Relaxed surfaces of BaBiO3 (Pm-3m)

Miller indices refer to the conventional cell with roughly a = 4.4 Å. A slab's termination, or an adsorbate's site, needn't be the most stable one. Unless it was free, the lattice is the bulk crystal's, which may come from another functional.

A (100) slab (4 Ba, 4 Bi and 12 O atoms), relaxed in RPBE with the first 6 atoms held:
20
Lattice="4.4569 0 0 0 8.9139 0 0 0 24.7139" pbc="T T F"
O 2.228 0 12.357
O 0 2.228 12.357
Bi 2.228 2.228 12.357
O 2.228 4.457 12.357
O 0 6.685 12.357
Bi 2.228 6.685 12.357
O 0 1.841 8.059
Bi 2.228 2.273 8.069
O 2.228 4.272 8.485
Ba 0 4.872 9.814
O 2.228 1.695 10.157
O 2.228 6.83 10.252
Ba 0 0.046 10.397
Ba 0 4.502 14.317
O 2.228 2.373 14.462
O 2.228 6.152 14.557
Ba 0 0.415 14.899
O 2.228 8.729 16.228
Bi 2.228 6.73 16.645
O 0 6.298 16.655

A (100) slab with C added as an adsorbate (8 Ba, 8 Bi, 1 C and 24 O atoms), relaxed in RPBE with the first 26 atoms held:
41
Lattice="8.9139 0 0 0 8.9139 0 0 0 24.7139" pbc="T T F"
O 0 1.841 6.809
O 4.457 1.841 6.809
Bi 2.228 2.273 6.819
Bi 6.685 2.273 6.819
O 2.228 4.272 7.235
O 6.685 4.272 7.235
Ba 0 4.872 8.564
Ba 4.457 4.872 8.564
O 2.228 1.695 8.907
O 6.685 1.695 8.907
O 2.228 6.83 9.002
O 6.685 6.83 9.002
Ba 0 0.046 9.147
Ba 4.457 0.046 9.147
O 2.228 0 11.107
O 6.685 0 11.107
O 0 2.228 11.107
Bi 2.228 2.228 11.107
O 4.457 2.228 11.107
Bi 6.685 2.228 11.107
O 2.228 4.457 11.107
O 6.685 4.457 11.107
O 0 6.685 11.107
Bi 2.228 6.685 11.107
O 4.457 6.685 11.107
Bi 6.685 6.685 11.107
Ba 4.49 4.509 13.121
Ba 8.881 4.509 13.121
O 2.228 2.292 13.217
O 6.685 2.342 13.199
O 6.685 6.277 13.268
O 2.228 6.056 13.404
Ba 0.08 0.433 13.571
Ba 4.377 0.433 13.571
O 2.228 8.626 14.941
O 6.685 8.806 15.045
O 4.563 6.126 15.355
O 8.808 6.126 15.355
Bi 6.685 6.824 15.373
Bi 2.228 6.646 15.475
C 6.685 4.802 16.188

A (100) slab (8 Ba, 8 Bi and 24 O atoms), relaxed in RPBE with the first 26 atoms held:
40
Lattice="8.9139 0 0 0 8.9139 0 0 0 24.7139" pbc="T T F"
O 0 1.841 6.809
O 4.457 1.841 6.809
Bi 2.228 2.273 6.819
Bi 6.685 2.273 6.819
O 2.228 4.272 7.235
O 6.685 4.272 7.235
Ba 0 4.872 8.564
Ba 4.457 4.872 8.564
O 2.228 1.695 8.907
O 6.685 1.695 8.907
O 2.228 6.83 9.002
O 6.685 6.83 9.002
Ba 0 0.046 9.147
Ba 4.457 0.046 9.147
O 2.228 0 11.107
O 6.685 0 11.107
O 0 2.228 11.107
Bi 2.228 2.228 11.107
O 4.457 2.228 11.107
Bi 6.685 2.228 11.107
O 2.228 4.457 11.107
O 6.685 4.457 11.107
O 0 6.685 11.107
Bi 2.228 6.685 11.107
O 4.457 6.685 11.107
Bi 6.685 6.685 11.107
Ba 4.46 4.51 13.069
Ba 8.911 4.51 13.069
O 2.228 2.371 13.203
O 6.685 2.378 13.203
O 2.228 6.18 13.274
O 6.685 6.173 13.276
Ba 0.002 0.4 13.653
Ba 4.454 0.4 13.653
O 2.228 8.738 14.976
O 6.685 8.745 14.98
O 4.459 6.32 15.332
O 8.912 6.32 15.332
Bi 2.228 6.736 15.385
Bi 6.685 6.741 15.387

A (310) slab (12 Ba, 12 Bi and 36 O atoms), relaxed in RPBE with the first 24 atoms held:
60
Lattice="8.9139 0 0 0 14.0941 0 0 0 24.2565" pbc="T T F"
O 2.228 6.342 10.719
O 6.685 6.342 10.719
O 2.228 13.389 10.719
O 6.685 13.389 10.719
O 0 4.228 11.424
Bi 2.228 4.228 11.424
O 4.457 4.228 11.424
Bi 6.685 4.228 11.424
Ba 0 11.275 11.424
Ba 4.457 11.275 11.424
O 2.228 2.114 12.128
O 6.685 2.114 12.128
O 2.228 9.161 12.128
O 6.685 9.161 12.128
O 0 0 12.833
Bi 2.228 0 12.833
O 4.457 0 12.833
Bi 6.685 0 12.833
Ba 0 7.047 12.833
Ba 4.457 7.047 12.833
O 2.228 4.933 13.538
O 6.685 4.933 13.538
O 2.228 11.98 13.538
O 6.685 11.98 13.538
O 2.228 7.335 8.151
O 2.228 0.905 8.354
Bi 2.228 12.922 8.556
Bi 6.685 12.584 8.669
O 4.491 13.021 8.877
O 8.88 13.021 8.877
Ba 0.214 5.73 8.981
Ba 4.242 5.73 8.981
O 6.685 3.575 9.423
O 2.228 3.798 9.37
O 2.228 10.59 9.602
O 6.685 10.754 9.689
Bi 2.228 8.538 9.871
Ba 0.184 1.413 9.957
Ba 4.273 1.413 9.957
Bi 6.685 8.562 10.098
O 0.082 8.241 10.171
O 4.375 8.241 10.171
O 4.539 10.082 14.085
O 8.832 10.082 14.085
Bi 2.228 9.76 14.158
Ba 4.641 2.816 14.3
Ba 8.73 2.816 14.3
Bi 6.685 9.784 14.385
O 2.228 7.569 14.568
O 6.685 7.733 14.655
O 2.228 0.653 14.834
O 6.685 0.43 14.886
Ba 4.671 12.592 15.276
Ba 8.699 12.592 15.276
O 0.034 5.301 15.379
O 4.423 5.301 15.379
Bi 2.228 5.738 15.587
Bi 6.685 5.401 15.7
O 6.685 3.323 15.902
O 6.685 10.988 16.105

A (310) slab (12 Ba, 12 Bi and 36 O atoms), relaxed in RPBE with the first 38 atoms held:
60
Lattice="8.9139 0 0 0 14.0941 0 0 0 24.2565" pbc="T T F"
O 2.228 7.335 6.901
O 2.228 0.905 7.104
Bi 2.228 12.922 7.306
Bi 6.685 12.584 7.419
O 4.491 13.021 7.627
O 8.88 13.021 7.627
Ba 0.214 5.73 7.731
Ba 4.242 5.73 7.731
O 2.228 3.798 8.12
O 6.685 3.575 8.173
O 2.228 10.59 8.352
O 6.685 10.754 8.439
Bi 2.228 8.538 8.621
Ba 0.184 1.413 8.707
Ba 4.273 1.413 8.707
Bi 6.685 8.562 8.848
O 0.082 8.241 8.921
O 4.375 8.241 8.921
O 2.228 6.342 9.469
O 6.685 6.342 9.469
O 2.228 13.389 9.469
O 6.685 13.389 9.469
O 0 4.228 10.174
Bi 2.228 4.228 10.174
O 4.457 4.228 10.174
Bi 6.685 4.228 10.174
Ba 0 11.275 10.174
Ba 4.457 11.275 10.174
O 2.228 2.114 10.878
O 6.685 2.114 10.878
O 2.228 9.161 10.878
O 6.685 9.161 10.878
O 0 0 11.583
Bi 2.228 0 11.583
O 4.457 0 11.583
Bi 6.685 0 11.583
Ba 0 7.047 11.583
Ba 4.457 7.047 11.583
O 6.685 11.983 12.024
O 6.685 5.17 12.091
O 2.228 12.075 12.372
O 2.228 4.542 12.466
O 4.529 10.099 12.813
O 8.841 10.099 12.813
Bi 2.228 9.735 12.902
Ba 4.51 2.783 12.988
Ba 8.861 2.783 12.988
Bi 6.685 9.809 13.083
O 2.228 7.493 13.198
O 6.685 7.77 13.443
O 2.228 0.755 13.56
O 6.685 0.319 13.651
O 0.016 5.336 14.03
O 4.441 5.336 14.03
Ba 4.661 12.605 14.001
Ba 8.709 12.605 14.001
Bi 6.685 5.395 14.293
Bi 2.228 5.707 14.322
O 6.685 3.323 14.442
O 6.685 11.066 14.764

A (310) slab with C added as an adsorbate (12 Ba, 12 Bi, 1 C and 36 O atoms), relaxed in RPBE with the first 38 atoms held:
61
Lattice="8.9139 0 0 0 14.0941 0 0 0 24.2565" pbc="T T F"
O 2.228 7.335 6.901
O 2.228 0.905 7.104
Bi 2.228 12.922 7.306
Bi 6.685 12.584 7.419
O 4.491 13.021 7.627
O 8.88 13.021 7.627
Ba 0.214 5.73 7.731
Ba 4.242 5.73 7.731
O 2.228 3.798 8.12
O 6.685 3.575 8.173
O 2.228 10.59 8.352
O 6.685 10.754 8.439
Bi 2.228 8.538 8.621
Ba 0.184 1.413 8.707
Ba 4.273 1.413 8.707
Bi 6.685 8.562 8.848
O 0.082 8.241 8.921
O 4.375 8.241 8.921
O 2.228 6.342 9.469
O 6.685 6.342 9.469
O 2.228 13.389 9.469
O 6.685 13.389 9.469
O 0 4.228 10.174
Bi 2.228 4.228 10.174
O 4.457 4.228 10.174
Bi 6.685 4.228 10.174
Ba 0 11.275 10.174
Ba 4.457 11.275 10.174
O 2.228 2.114 10.878
O 6.685 2.114 10.878
O 2.228 9.161 10.878
O 6.685 9.161 10.878
O 0 0 11.583
Bi 2.228 0 11.583
O 4.457 0 11.583
Bi 6.685 0 11.583
Ba 0 7.047 11.583
Ba 4.457 7.047 11.583
O 6.685 11.967 12.008
O 6.685 5.238 12.131
O 2.228 4.641 12.329
O 2.228 12.045 12.389
O 4.526 10.115 12.796
O 8.845 10.115 12.796
Bi 2.228 9.808 12.887
Ba 0.005 2.696 13.106
Ba 4.452 2.696 13.106
Bi 6.685 9.821 13.068
O 2.228 7.482 13.301
O 6.685 7.802 13.427
O 2.228 0.728 13.563
O 6.685 0.272 13.667
Ba 4.674 12.599 14.027
Ba 8.697 12.599 14.027
O 0.099 5.158 14.282
O 4.358 5.158 14.282
Bi 2.228 5.652 14.258
O 6.685 3.254 14.377
Bi 6.685 5.316 14.368
O 6.685 11.061 14.757
C 2.228 3.968 15.658

A (310) slab with C added as an adsorbate (12 Ba, 12 Bi, 1 C and 36 O atoms), relaxed in RPBE with the first 38 atoms held:
61
Lattice="8.9139 0 0 0 14.0941 0 0 0 24.2565" pbc="T T F"
O 2.228 7.335 6.901
O 2.228 0.905 7.104
Bi 2.228 12.922 7.306
Bi 6.685 12.584 7.419
O 4.491 13.021 7.627
O 8.88 13.021 7.627
Ba 0.214 5.73 7.731
Ba 4.242 5.73 7.731
O 2.228 3.798 8.12
O 6.685 3.575 8.173
O 2.228 10.59 8.352
O 6.685 10.754 8.439
Bi 2.228 8.538 8.621
Ba 0.184 1.413 8.707
Ba 4.273 1.413 8.707
Bi 6.685 8.562 8.848
O 0.082 8.241 8.921
O 4.375 8.241 8.921
O 2.228 6.342 9.469
O 6.685 6.342 9.469
O 2.228 13.389 9.469
O 6.685 13.389 9.469
O 0 4.228 10.174
Bi 2.228 4.228 10.174
O 4.457 4.228 10.174
Bi 6.685 4.228 10.174
Ba 0 11.275 10.174
Ba 4.457 11.275 10.174
O 2.228 2.114 10.878
O 6.685 2.114 10.878
O 2.228 9.161 10.878
O 6.685 9.161 10.878
O 0 0 11.583
Bi 2.228 0 11.583
O 4.457 0 11.583
Bi 6.685 0 11.583
Ba 0 7.047 11.583
Ba 4.457 7.047 11.583
O 6.689 12.025 12.116
O 2.236 12.01 12.423
Ba 0.156 2.596 12.901
Ba 4.401 2.644 12.894
Bi 2.234 9.796 12.889
O 0 10.023 12.959
O 4.468 10.021 12.961
O 2.232 7.012 13.141
Bi 6.691 9.872 13.166
O 6.68 7.535 13.395
O 5.725 4.742 13.483
O 2.134 0.692 13.583
O 6.707 0.485 13.676
O 2.318 3.919 13.775
O 8.685 5.287 14
Ba 4.712 12.629 14.077
Ba 8.698 12.638 14.056
Bi 1.808 5.675 14.683
Bi 6.764 5.944 14.744
O 6.689 11.21 14.902
O 3.499 1.161 16.408
C 2.33 1.294 16.417
O 1.165 1.42 16.509
